Relaxed structures: Fm-3m Al(111) on Pnma Ca2Ge(001)

16 cells of Al(111) on 3 of Ca2Ge(001), with [1-21] along [010]; the film is strained by +1.5% and −1.0% in the plane and +0.0% along its normal. The learned potential PET-MAD placed the film on the substrate, for up to three pairs of terminations. DFT then relaxed up to 6 Å on each side of the interface, with the rest of the substrate held and the rest of the film rigid, and the same atoms of each slab alone.

The interface (Al96Ca60Ge30), relaxed in r2SCAN+rVV10:
186
Lattice="4.8228 0 0 0 22.8464 0 0 0 48" pbc="T T F"
Ca 3.617 3.532 6.578
Ca 3.617 11.148 6.578
Ca 3.617 18.763 6.578
Ge 1.203 1.95 7.237
Ca 1.197 6.615 7.236
Ge 1.203 9.566 7.237
Ca 1.197 14.23 7.236
Ge 1.203 17.181 7.237
Ca 1.197 21.846 7.236
Ca 3.615 1.082 8.738
Ca 3.615 8.698 8.738
Ca 3.615 16.313 8.738
Ge 3.609 5.694 8.861
Ge 3.609 13.31 8.861
Ge 3.609 20.925 8.861
Ca 1.204 3.701 9.628
Ca 1.204 11.317 9.628
Ca 1.204 18.932 9.628
Ca 1.208 7.516 10.907
Ca 1.208 15.131 10.907
Ca 1.208 22.747 10.907
Ge 3.617 1.931 11.586
Ge 3.617 9.546 11.586
Ge 3.617 17.162 11.586
Ca 3.617 4.983 11.827
Ca 3.617 12.598 11.827
Ca 3.617 20.214 11.827
Ca 1.206 2.633 13.2
Ca 1.206 10.248 13.2
Ca 1.206 17.864 13.2
Ge 1.206 5.685 13.441
Ge 1.206 13.3 13.441
Ge 1.206 20.916 13.441
Ca 3.617 0.141 14.118
Ca 3.617 7.756 14.118
Ca 3.617 15.371 14.118
Ca 3.617 3.948 15.408
Ca 3.617 11.564 15.408
Ca 3.617 19.179 15.408
Ge 1.206 1.877 16.086
Ge 1.206 9.493 16.086
Ge 1.206 17.108 16.086
Ca 1.206 6.441 16.326
Ca 1.206 14.056 16.326
Ca 1.206 21.672 16.326
Ca 3.617 1.175 17.7
Ca 3.617 8.79 17.7
Ca 3.617 16.406 17.7
Ge 3.617 5.738 17.941
Ge 3.617 13.354 17.941
Ge 3.617 20.969 17.941
Ca 1.206 3.667 18.618
Ca 1.206 11.283 18.618
Ca 1.206 18.898 18.618
Ca 1.206 7.475 19.908
Ca 1.206 15.09 19.908
Ca 1.206 22.706 19.908
Ge 3.617 1.931 20.585
Ge 3.617 9.546 20.585
Ge 3.617 17.162 20.585
Ca 3.617 4.983 20.826
Ca 3.617 12.598 20.826
Ca 3.617 20.214 20.826
Ca 1.206 2.633 22.199
Ca 1.206 10.248 22.199
Ca 1.206 17.864 22.199
Ge 1.206 5.685 22.44
Ge 1.206 13.3 22.44
Ge 1.206 20.916 22.44
Ca 3.616 0.136 23.116
Ca 3.616 7.756 23.111
Ca 3.617 15.376 23.144
Ca 3.613 11.441 24.327
Ca 3.616 3.876 24.424
Ca 3.612 19.056 24.383
Ge 1.195 9.38 25.032
Ge 1.204 1.879 25.078
Ge 1.197 17.046 25.086
Ca 1.201 14.1 25.313
Ca 1.202 21.76 25.262
Ca 1.2 6.465 25.378
Ge 3.612 13.11 26.722
Ge 3.614 20.845 26.682
Ca 3.613 1 26.924
Ca 3.605 8.678 26.903
Ca 3.605 16.235 27.029
Ge 3.615 5.588 27.103
Ca 1.198 11.354 27.315
Ca 1.192 19.073 27.33
Ca 1.2 3.769 27.363
Al 3.615 21.323 29.194
Al 3.627 12.907 29.265
Al 3.611 4.212 29.616
Al 3.623 7.022 29.631
Al 1.211 8.571 29.743
Al 1.224 17.059 29.847
Al 3.625 18.531 29.811
Al 3.632 10.073 29.856
Al 1.215 14.245 29.914
Al 1.205 22.803 29.864
Al 3.624 1.353 30.014
Al 1.202 5.67 29.976
Al 1.207 2.793 30.133
Al 3.633 15.605 30.083
Al 1.204 20.055 30.141
Al 1.212 11.507 30.207
Al 2.849 8.52 32.145
Al 2.882 5.695 32.153
Al 0.428 7.128 32.2
Al 0.438 9.924 32.244
Al 2.849 17.128 32.236
Al 2.891 19.981 32.244
Al 2.835 22.776 32.238
Al 0.437 1.366 32.282
Al 2.885 2.86 32.275
Al 0.435 4.287 32.294
Al 2.901 11.4 32.275
Al 0.415 12.87 32.317
Al 2.844 14.202 32.263
Al 0.458 15.683 32.263
Al 0.434 18.528 32.253
Al 0.412 21.424 32.278
Al 2.062 1.404 34.57
Al 4.473 2.832 34.57
Al 2.062 4.26 34.57
Al 4.473 5.688 34.57
Al 2.062 7.116 34.57
Al 4.473 8.544 34.57
Al 2.062 9.972 34.57
Al 4.473 11.4 34.57
Al 2.062 12.828 34.57
Al 4.473 14.255 34.57
Al 2.062 15.683 34.57
Al 4.473 17.111 34.57
Al 2.062 18.539 34.57
Al 4.473 19.967 34.57
Al 2.062 21.395 34.57
Al 4.473 22.823 34.57
Al 3.669 1.404 36.867
Al 1.258 2.832 36.867
Al 3.669 4.26 36.867
Al 1.258 5.688 36.867
Al 3.669 7.116 36.867
Al 1.258 8.544 36.867
Al 3.669 9.972 36.867
Al 1.258 11.4 36.867
Al 3.669 12.828 36.867
Al 1.258 14.255 36.867
Al 3.669 15.683 36.867
Al 1.258 17.111 36.867
Al 3.669 18.539 36.867
Al 1.258 19.967 36.867
Al 3.669 21.395 36.867
Al 1.258 22.823 36.867
Al 0.475 1.4 39.158
Al 2.887 2.828 39.158
Al 0.475 4.256 39.158
Al 2.887 5.684 39.158
Al 0.475 7.112 39.158
Al 2.887 8.54 39.158
Al 0.475 9.968 39.158
Al 2.887 11.396 39.158
Al 0.475 12.824 39.158
Al 2.887 14.251 39.158
Al 0.475 15.679 39.158
Al 2.887 17.107 39.158
Al 0.475 18.535 39.158
Al 2.887 19.963 39.158
Al 0.475 21.391 39.158
Al 2.887 22.819 39.158
Al 2.095 1.394 41.474
Al 4.506 2.822 41.474
Al 2.095 4.25 41.474
Al 4.506 5.678 41.474
Al 2.095 7.106 41.474
Al 4.506 8.534 41.474
Al 2.095 9.961 41.474
Al 4.506 11.389 41.474
Al 2.095 12.817 41.474
Al 4.506 14.245 41.474
Al 2.095 15.673 41.474
Al 4.506 17.101 41.474
Al 2.095 18.529 41.474
Al 4.506 19.957 41.474
Al 2.095 21.385 41.474
Al 4.506 22.813 41.474

The strained slab of Fm-3m Al(111) alone (Al96), relaxed in r2SCAN+rVV10:
96
Lattice="4.8228 0 0 0 22.8464 0 0 0 25.6" pbc="T T F"
Al 3.646 1.406 6.987
Al 1.235 2.834 6.987
Al 3.646 4.262 6.987
Al 1.235 5.69 6.987
Al 3.646 7.118 6.987
Al 1.235 8.546 6.987
Al 3.646 9.973 6.987
Al 1.235 11.401 6.987
Al 3.646 12.829 6.987
Al 1.235 14.257 6.987
Al 3.646 15.685 6.987
Al 1.235 17.113 6.987
Al 3.646 18.541 6.987
Al 1.235 19.969 6.987
Al 3.646 21.397 6.987
Al 1.235 22.825 6.987
Al 0.435 1.406 9.329
Al 2.847 2.834 9.329
Al 0.435 4.262 9.329
Al 2.847 5.689 9.329
Al 0.435 7.117 9.329
Al 2.847 8.545 9.329
Al 0.435 9.973 9.329
Al 2.847 11.401 9.329
Al 0.435 12.829 9.329
Al 2.847 14.257 9.329
Al 0.435 15.685 9.329
Al 2.847 17.113 9.329
Al 0.435 18.541 9.329
Al 2.847 19.969 9.329
Al 0.435 21.396 9.329
Al 2.847 22.824 9.329
Al 2.062 1.405 11.652
Al 4.473 2.833 11.652
Al 2.062 4.261 11.652
Al 4.473 5.689 11.652
Al 2.062 7.117 11.652
Al 4.473 8.544 11.652
Al 2.062 9.972 11.652
Al 4.473 11.4 11.652
Al 2.062 12.828 11.652
Al 4.473 14.256 11.652
Al 2.062 15.684 11.652
Al 4.473 17.112 11.652
Al 2.062 18.54 11.652
Al 4.473 19.968 11.652
Al 2.062 21.395 11.652
Al 4.473 22.823 11.652
Al 3.67 1.405 13.948
Al 1.258 2.833 13.948
Al 3.67 4.261 13.948
Al 1.258 5.689 13.948
Al 3.67 7.117 13.948
Al 1.258 8.544 13.948
Al 3.67 9.972 13.948
Al 1.258 11.4 13.948
Al 3.67 12.828 13.948
Al 1.258 14.256 13.948
Al 3.67 15.684 13.948
Al 1.258 17.112 13.948
Al 3.67 18.54 13.948
Al 1.258 19.968 13.948
Al 3.67 21.395 13.948
Al 1.258 22.823 13.948
Al 0.476 1.401 16.24
Al 2.887 2.829 16.24
Al 0.476 4.257 16.24
Al 2.887 5.685 16.24
Al 0.476 7.112 16.24
Al 2.887 8.54 16.24
Al 0.476 9.968 16.24
Al 2.887 11.396 16.24
Al 0.476 12.824 16.24
Al 2.887 14.252 16.24
Al 0.476 15.68 16.24
Al 2.887 17.108 16.24
Al 0.476 18.536 16.24
Al 2.887 19.964 16.24
Al 0.476 21.392 16.24
Al 2.887 22.82 16.24
Al 2.095 1.395 18.555
Al 4.507 2.823 18.555
Al 2.095 4.25 18.555
Al 4.507 5.678 18.555
Al 2.095 7.106 18.555
Al 4.507 8.534 18.555
Al 2.095 9.962 18.555
Al 4.507 11.39 18.555
Al 2.095 12.818 18.555
Al 4.507 14.246 18.555
Al 2.095 15.674 18.555
Al 4.507 17.102 18.555
Al 2.095 18.529 18.555
Al 4.507 19.957 18.555
Al 2.095 21.385 18.555
Al 4.507 22.813 18.555
